Relaxed structures: amorphous Al56La37Zr7 oxide

A learned potential made each cell by melting and quenching, and DFT then relaxed it at 0 K.

A cell of the glass, with its volume free (Al22La14O60Zr3), relaxed in r2SCAN+rVV10:
99
Lattice="10.934 0 0 0 10.934 0 0 0 10.934" pbc="T T T"
O 4.077 5.147 0.021
O 10.359 4.042 0.052
O 10.032 7.44 0.255
La 3.504 7.617 0.283
O 6.988 9.819 0.352
O 3.996 9.829 0.579
O 6.368 2.458 0.668
O 1.409 8.598 0.74
O 8.995 1.358 0.885
Zr 2.327 10.814 0.858
O 1.798 3.922 1.026
O 0.689 1.296 1.338
O 5.728 7.053 1.316
La 5.806 0.437 1.504
O 3.521 1.381 1.523
Al 3.317 4.688 1.492
La 8.378 3.453 1.743
La 0.166 5.849 1.661
La 8.112 8.291 1.744
O 10.191 9.743 1.651
Al 10.122 0.526 1.886
Al 0.989 2.822 2.172
O 2.83 6.208 2.309
Al 0.647 8.924 2.325
O 8.732 5.852 2.355
O 4.365 3.944 2.641
O 10.576 3.721 2.773
O 1.923 9.984 2.918
Al 3.712 2.347 3.013
O 7.28 10.228 3.097
O 0.231 7.571 3.266
O 2.034 2.466 3.542
O 9.929 0.689 3.612
O 7.61 2.177 3.646
La 5.136 6.201 3.64
Al 8.197 0.543 3.914
O 4.702 1.426 4.086
Al 8.524 5.974 4.103
O 4.247 8.596 4.147
O 7.612 7.488 4.239
Al 2.747 9.508 4.469
O 7.329 4.773 4.707
La 1.675 6.356 4.727
O 10.026 5.897 5.037
Al 7.805 3.083 5.13
O 3.8 5.158 5.215
La 0.568 1.573 5.27
La 6.308 9.217 5.33
O 2.617 0.08 5.453
O 7.914 0.138 5.554
O 1.804 8.448 5.566
Al 4.073 1.104 5.657
O 9.496 3.028 5.699
O 1.299 3.97 5.864
Al 2.973 4.182 6.411
O 10.604 10.178 6.371
La 10.006 7.855 6.472
O 5.076 10.924 6.534
O 6.869 2.802 6.59
O 5.498 7.211 6.562
O 3.481 2.487 6.716
Zr 10.415 4.515 6.71
Al 8.991 10.643 6.822
O 0.73 6.266 7.043
La 6.386 5.125 7.183
O 8.172 9.142 7.337
O 8.746 5.709 7.433
O 1.107 1.344 7.739
La 1.718 9.943 7.726
O 9.032 1.095 7.822
O 3.15 5.194 7.869
Al 7.484 1.905 7.977
Al 4.733 7.66 8.082
Al 2.659 1.941 8.275
Al 5.091 10.855 8.276
Al 1.644 6.723 8.487
O 3.029 7.87 8.529
O 10.924 3.964 8.577
O 5.451 9.169 8.636
O 3.538 0.517 8.779
O 6.609 0.59 8.814
O 0.382 8.112 8.775
O 5.324 3.652 8.937
O 7.972 3.062 9.2
O 5.284 6.426 9.208
Al 3.849 4.504 9.348
Zr 7.53 9.453 9.437
O 2.506 3.214 9.486
La 10.218 1.454 9.741
La 9.25 5.71 9.708
O 9.454 9.905 9.8
O 1.446 5.875 10.04
Al 1.048 4.143 10.1
O 7.549 7.501 10.081
O 1.058 10.547 10.129
Al 6.539 3.39 10.176
Al 10.882 8.919 10.403
Al 6.262 6.4 10.693
O 7.191 4.934 10.814

A cell of the glass, with its volume free (Al23La15O63Zr3), relaxed in r2SCAN+rVV10:
104
Lattice="11.2508 0 0 0 11.2508 0 0 0 11.2508" pbc="T T T"
O 9.169 2.641 0.058
Al 7.439 2.839 0.19
O 2.152 6.386 0.234
O 0.832 2.659 0.271
O 8.593 9.062 0.355
O 4.365 4.949 0.55
La 2.269 8.758 0.738
O 3.278 1.332 1.102
La 6.021 8.638 1.078
Al 5.931 5.293 1.329
O 7.337 6.552 1.429
Al 7.832 0.256 1.571
Al 1.797 2.08 1.61
O 7.086 1.946 1.719
La 10.513 3.694 1.833
O 10.189 5.988 1.818
O 9.532 0.287 1.889
O 4.028 9.751 2.031
O 0.364 9.604 2.065
O 5.035 6.7 2.287
La 2.924 5.42 2.422
O 1.661 3.527 2.584
O 6.769 10.598 2.628
O 0.855 1.083 2.722
O 5.775 4.226 2.774
Al 10.936 11.042 2.806
La 4.67 0.669 2.945
O 8.493 4.15 2.9
Zr 8.604 6.262 3.039
Al 7.095 3.156 3.089
O 2.348 7.835 3.12
O 8.996 8.236 3.33
Al 3.572 9.035 3.614
Al 5.353 6.75 4.017
La 0.075 8.133 4.073
O 3.722 2.281 4.24
O 5.108 8.469 4.264
O 10.644 10.48 4.408
O 7.027 6.576 4.538
La 7.389 9.274 4.481
O 3.27 10.522 4.506
O 6.941 2.385 4.628
O 10.525 3.224 4.603
O 4.059 5.788 4.723
La 1.459 2.113 4.827
O 1.234 5.17 4.82
O 9.859 6.17 4.78
Al 10.843 4.816 5.299
La 5.058 3.529 5.647
Al 2.543 5.934 5.695
O 1.926 7.556 5.972
Al 9.924 10.654 5.98
La 8.828 2.461 6.135
O 8.198 11.101 6.06
O 5.435 0.014 6.243
Al 3.71 10.951 6.185
O 9.786 8.871 6.293
O 10.674 0.893 6.537
O 2.547 0.981 6.554
La 8.288 6.542 6.674
O 3.029 4.724 6.848
O 7.053 4.398 6.86
O 10.071 4.574 6.872
O 6.771 8.731 6.868
Al 6.805 10.526 7.032
O 3.389 9.64 7.345
Al 2.057 8.5 7.427
O 0.652 9.47 7.837
Al 10.41 8.575 7.932
O 4.971 3.332 8.096
O 10.778 6.891 8.169
La 1.055 0.516 8.279
Al 3.686 4.489 8.414
Al 9.873 4.536 8.63
O 8.689 3.071 8.662
La 4.956 8.296 8.678
O 6.942 10.793 8.745
O 2.482 7.426 8.768
O 11.228 2.963 8.942
Zr 6.694 4.102 8.889
O 8.296 5.617 8.854
O 4.797 5.722 9.136
O 9.259 9.099 9.1
O 10.176 0.502 9.559
O 2.563 1.893 9.584
O 2.341 4.652 9.577
Al 9.81 2.153 9.745
Zr 0.889 6.476 9.744
Al 6.153 0.548 9.968
O 6.544 2.24 10.032
Al 1.423 3.174 9.968
O 6.737 8.33 10.046
Al 7.858 9.691 9.985
O 10.653 5.118 10.154
O 4.608 11.117 10.263
Al 3.755 6.086 10.647
O 1.781 10.718 10.642
Al 3.118 0.64 10.709
O 0.09 7.955 10.766
La 8.96 6.848 10.877
O 4.28 7.796 10.919
O 6.956 4.499 11.194
La 10.582 10.171 11.151
O 7.297 11.12 11.163

A cell of the glass, with its volume free (Al21La15O60Zr3), relaxed in r2SCAN+rVV10:
99
Lattice="11.0902 0 0 0 11.0902 0 0 0 11.0902" pbc="T T T"
O 6.965 10.698 0.029
O 3.707 5.494 0.304
Al 8.333 6.896 0.384
O 1.885 2.133 0.458
O 10.05 9.962 0.629
O 9.042 2.955 0.675
La 10.541 1.16 0.828
O 4.648 9.349 0.799
O 0.712 5.283 0.885
O 5.79 3.978 1.099
Al 2.306 5.79 1.331
O 4.243 1.195 1.495
Al 1.133 8.647 1.488
O 8.129 5.486 1.574
O 8.047 8.111 1.633
Al 4.842 5.245 1.924
O 2.461 7.512 1.862
Al 4.073 8.299 2.084
Al 9.312 9.193 2.12
O 1.678 10.226 2.11
La 6.266 0.226 2.183
O 5.158 6.98 2.185
La 10.096 4.406 2.292
O 10.844 8.125 2.382
La 2.505 2.334 2.583
O 3.083 4.802 2.615
O 8.555 10.697 2.676
O 0.097 2.278 2.912
La 7.256 6.867 3.408
O 5.621 4.953 3.555
O 3.795 9.289 3.601
O 6.968 2.015 3.703
Al 2.219 10.108 3.793
O 9.047 8.605 4.04
O 9.766 5.789 4.145
O 6.428 9.729 4.098
Al 5.967 3.382 4.203
O 2.597 0.621 4.375
Zr 10.886 7.556 4.403
Al 8.191 10.082 4.443
O 4.301 2.886 4.57
O 0.922 9.47 4.79
O 8.903 0.464 5.038
La 3.309 5.362 4.986
Al 4.979 9.209 4.961
La 0.005 1.109 5.098
O 1.501 6.725 5.121
Al 7.913 1.943 5.317
O 4.796 7.51 5.319
Al 3.291 1.802 5.512
O 7.048 3.687 5.581
O 7.4 6.79 5.84
O 1.822 2.721 5.853
O 9.462 2.736 5.959
O 10.197 7.703 6.317
La 9.017 4.965 6.374
O 7.848 9.503 6.368
Al 5.769 6.747 6.547
O 4.972 10.107 6.494
O 6.931 1.217 6.612
O 4.813 5.278 6.783
Al 8.511 7.938 6.776
Al 6.641 10.634 6.949
O 4.049 1.424 6.999
La 1.2 8.582 7.259
O 10.719 1.073 7.431
O 2.154 10.623 7.529
La 5.832 3.157 7.659
Al 9.53 2.434 7.906
Al 3.874 10.888 7.899
O 8.134 3.506 8.145
O 8.552 6.747 8.087
O 5.885 7.343 8.188
La 1.779 2.182 8.265
O 10.812 3.602 8.424
O 1.58 6.667 8.545
O 10.406 9.414 8.748
O 6.58 10.603 8.693
Al 10.444 0.059 8.804
O 3.305 3.866 8.865
La 3.819 6.073 9.069
Al 7.155 6.34 9.132
O 4.123 9.475 9.152
O 9.006 1.029 9.273
O 3.764 0.981 9.392
O 6.063 4.911 9.456
La 10.914 5.58 9.666
Al 7.345 0.694 9.784
O 0.583 0.511 9.947
O 6.516 2.209 10.089
O 8.438 5.478 10.217
Zr 5.849 9.212 10.165
Al 10.604 8.913 10.427
O 6.918 7.509 10.483
La 4.179 2.857 10.792
O 9.896 7.39 10.784
O 1.226 8.758 10.84
La 2.72 10.76 10.911
Zr 7.422 3.927 10.98

A cell of the glass, with its volume free (Al23La15O61Zr2), relaxed in r2SCAN+rVV10:
101
Lattice="11.2102 0 0 0 11.2102 0 0 0 11.2102" pbc="T T T"
O 2.598 1.735 0
O 4.932 11.058 0.041
O 8.305 8.876 0.066
O 1.365 9.484 0.089
O 1.729 4.614 0.205
La 8.394 5.93 0.436
O 7.313 1.493 0.52
O 10.644 5.987 0.548
La 9.31 0.441 0.799
O 6.593 4.15 0.804
O 2.859 7.298 1.111
Al 4.99 3.908 1.41
Al 2.492 5.615 1.516
Al 2.884 1.672 1.748
La 10.938 3.781 1.711
Al 7.815 8.934 1.732
O 6.064 9.107 1.651
O 4.514 2.304 1.775
La 5.98 0.441 2.131
O 1.808 2.781 2.428
O 3.988 5.058 2.392
La 5.379 7.097 2.433
O 8.178 7.392 2.423
La 1.466 9.561 2.376
O 3.122 0.179 2.643
O 8.324 10.341 2.599
O 9.289 2.067 2.744
O 8.882 4.778 2.736
O 11.136 0.067 2.817
O 1.236 5.57 2.784
Al 8.126 3.28 3.436
O 6.512 2.611 3.696
Al 10.622 1.46 3.816
Al 8.545 6.308 3.822
O 0.136 8.24 3.789
O 6.848 5.695 3.892
Al 0.611 6.6 4.12
O 3.071 9.094 4.108
O 0.083 3.081 4.218
La 2.523 3.904 4.287
La 9.61 9.801 4.584
O 5.583 10.589 4.578
Zr 3.742 11.051 4.609
O 10.302 5.769 4.684
O 5.034 7.276 4.9
O 4.064 1.935 4.99
O 2.18 6.411 5.026
Al 5.566 2.903 5.145
O 8.64 3.336 5.134
Al 3.342 7.74 5.143
Al 10.23 4.041 5.201
O 8.483 7.581 5.244
O 10.276 0.711 5.338
Al 5.92 5.798 5.336
O 4.738 4.494 5.364
O 8.206 10.577 6.327
O 2.949 11.069 6.432
O 1.797 3.711 6.527
La 6.564 9.115 6.492
O 6.897 5.607 6.802
O 6.048 2.805 6.896
O 10.351 4.159 6.918
O 3.41 8.01 6.855
La 8.815 1.512 7.026
La 9.308 6.347 7.157
O 0.441 6.798 7.252
La 3.52 2.067 7.449
La 2.648 5.829 7.532
Al 6.174 4.347 7.832
Al 0.533 3.565 7.902
Zr 3.228 9.69 7.988
O 5.204 10.046 8.09
O 11.011 2.015 8.405
O 1.16 9.422 8.371
O 4.743 5.233 8.512
Al 0.416 7.888 8.598
O 7.563 8.607 8.612
O 2.13 3.673 8.897
O 2.982 0.283 9.045
O 9.992 7.697 9.153
O 8.465 2.236 9.302
O 10.915 4.45 9.362
O 6.874 4.335 9.496
O 4.417 2.443 9.577
Al 8.949 9.033 9.62
O 3.597 8.514 9.716
La 0.702 0.157 9.754
O 1.407 6.914 9.79
O 9.738 10.58 9.753
Al 10.049 2.877 9.857
Al 5.466 5.258 10.197
Al 3.991 0.934 10.342
La 5.817 9.052 10.262
Al 2.937 3.416 10.427
Al 0.493 5.54 10.484
Al 7.502 3.004 10.725
Al 2.336 8.103 10.826
O 10.894 1.905 11.139
O 4.167 4.502 11.126
O 5.959 6.713 11.074
O 9.087 3.746 11.196

A cell of the glass, with its volume free (Al22La14O60Zr3), relaxed in r2SCAN+rVV10:
99
Lattice="10.9714 0 0 0 10.9714 0 0 0 10.9714" pbc="T T T"
O 9.757 0.054 0.108
O 9.787 8.208 0.068
Zr 2.564 1.58 0.277
O 1.03 3.031 0.274
Al 2.851 4.822 0.336
O 7.314 7.087 0.347
Al 10.749 1.501 0.405
O 5.075 8.417 0.417
Al 6.767 8.799 0.488
O 3.639 3.286 0.807
O 7.545 4.098 0.75
O 4.225 5.924 0.805
Al 9.342 9.654 1.029
O 2.469 8.364 1.131
O 10.097 4.983 1.213
O 3.795 0.366 1.278
Al 3.954 7.527 1.5
O 6.354 1.452 1.592
Al 0.422 3.882 1.72
O 1.75 5.233 1.653
La 0.452 7.258 1.701
O 7.661 9.68 1.662
O 1.127 0.82 1.775
O 10.13 2.33 1.925
La 8.112 5.89 2.38
Al 5.027 0.791 2.492
O 9.916 9.3 2.638
La 2.498 10.124 3.017
La 8.066 2.028 3.052
La 3.521 4.334 3.236
O 4.205 7.297 3.226
Al 0.427 1.648 3.345
O 1.04 3.332 3.29
Al 8.259 9.363 3.467
O 4.862 10.313 3.465
O 10.064 6.645 3.584
O 7.232 7.903 3.632
O 4.596 2.073 3.661
O 1.226 8.287 3.847
O 8.607 4.219 3.931
O 6.189 5.463 4.021
Al 5.716 7.178 4.131
O 7.724 10.863 4.32
O 1.535 0.74 4.421
O 9.965 1.44 4.494
Al 10.645 7.973 4.645
O 2.163 5.35 4.742
Al 7.26 4.474 5.069
La 10.691 4.725 5.136
O 9.239 8.981 5.092
O 6.807 2.804 5.209
Al 5.096 2.527 5.302
O 4.193 3.981 5.487
La 2.745 7.476 5.55
O 5.407 7.84 5.722
O 2.968 9.828 5.699
La 5.353 10.283 5.722
Zr 9.268 0.109 5.855
Al 1.683 0.046 6.029
O 0.203 7.06 6.082
O 1.174 3.349 6.228
Al 2.643 4.303 6.241
O 7.912 5.38 6.413
O 0.081 10.352 6.451
O 4.756 1.438 6.623
La 7.776 7.763 6.652
O 7.701 10.191 7.125
O 2.596 5.817 7.237
O 2.11 0.928 7.478
O 10.138 4.604 7.599
O 9.564 1.298 7.699
Al 3.603 1.75 7.907
O 3.156 3.484 7.917
Al 8.421 5.009 8.146
O 5.201 9.951 8.268
La 0.64 2.797 8.354
La 0.44 6.574 8.402
O 9.446 7.96 8.369
Al 3.469 5.198 8.643
O 7.234 6.502 8.717
Al 6.844 10.371 8.694
O 7.658 3.562 8.776
Al 8.497 2.036 8.89
O 1.429 8.69 8.895
La 10.615 10.089 8.93
O 4.135 7.059 9.028
O 7.192 0.973 9.363
O 4.942 4.628 9.522
O 3.873 1.363 9.615
La 3.465 9.374 9.63
O 2.105 5.205 9.788
O 9.273 5.64 9.768
O 7.427 9.142 9.849
Al 8.556 7.392 9.872
O 1.022 0.838 10.037
Zr 5.641 6.393 10.067
O 9.645 2.63 10.19
La 5.919 2.656 10.604
Al 9.093 4.238 10.871

A cell of the glass, with its volume free (Al22La14O60Zr3), relaxed in r2SCAN+rVV10:
99
Lattice="10.9074 0 0 0 10.9074 0 0 0 10.9074" pbc="T T T"
O 1.059 1.297 0.119
O 5.702 2.221 0.074
Al 2.568 10.136 0.106
Zr 7.756 3.082 0.434
O 0.869 5.292 0.392
O 3.259 3.54 0.538
O 9.814 2.883 0.603
Al 3.556 7.276 0.68
O 6.064 4.529 0.774
O 9.35 5.784 1.082
La 0.146 7.804 1.098
Al 10.54 4.379 1.175
Al 4.769 3.213 1.342
Al 7.165 10.512 1.347
O 4.922 7.019 1.722
O 7.799 1.198 1.791
O 2.279 7.636 1.799
O 5.502 10.282 1.759
O 10.515 10.282 1.797
O 2.702 10.646 1.832
Al 5.766 5.581 2.186
O 7.861 9.184 2.3
La 0.746 1.41 2.414
Al 4.25 0.262 2.542
O 8.006 3.701 2.454
O 4.332 1.989 2.659
O 0.099 4.058 2.873
O 4.878 4.273 2.97
Al 8.062 2.159 3.265
O 6.856 6.187 3.411
La 9.091 5.593 3.552
O 10.768 7.674 3.566
La 6.104 8.557 3.609
La 2.371 9.003 3.709
Al 3.655 3.291 3.883
La 9.513 9.764 3.911
O 2.012 2.54 3.95
O 9.495 1.492 4.102
O 4.254 10.386 4.159
O 2.761 4.925 4.307
Al 1.174 4.105 4.408
O 0.913 10.566 4.371
O 7.178 2.415 4.794
O 7.214 10.721 4.916
O 0.14 5.374 5.129
O 4.651 6.982 5.222
Al 0.328 7.094 5.167
La 6.279 4.585 5.414
Al 3.151 6.103 5.523
O 1.994 7.431 5.512
O 7.768 8.178 5.479
O 4.261 3.038 5.588
Al 8.398 1.275 5.653
O 8.465 5.33 5.777
La 5.172 0.761 6.088
La 0.543 1.168 6.131
O 9.399 10.653 6.148
O 1.376 3.505 6.252
O 10.069 7.647 6.291
Al 7.66 9.736 6.408
Al 8.282 6.868 6.639
Al 5.291 7.668 6.718
O 5.778 9.354 6.739
O 9.391 2.652 6.838
Al 3.083 3.262 7.012
O 7.388 1.085 7.166
O 2.66 1.433 7.205
O 3.324 5.23 7.151
O 6.524 6.52 7.21
La 10.655 4.769 7.45
O 6.613 3.646 7.55
Al 7.986 2.654 7.931
O 4.112 7.624 8.033
O 8.027 9.618 8.171
O 9.063 6.531 8.266
O 1.106 6.731 8.304
La 10.611 8.646 8.311
Al 2.811 6.528 8.411
O 0.334 0.584 8.483
O 5.627 0.407 8.729
O 4.056 2.928 8.656
Al 7.406 0.263 8.866
O 1.499 3.714 9.098
La 5.619 4.94 9.139
Zr 1.848 1.689 9.227
O 8.187 1.772 9.485
La 5.605 8.99 9.498
Al 4.744 1.594 9.642
O 8.015 4.413 9.771
O 3.373 0.541 10.065
O 3.262 6.037 10.133
O 6.58 6.955 10.126
Zr 8.453 6.468 10.19
O 9.518 8.195 10.317
O 1.064 9.43 10.392
Al 2.223 4.561 10.531
O 7.429 10.387 10.539
La 9.999 0.18 10.61
O 3.71 8.79 10.723
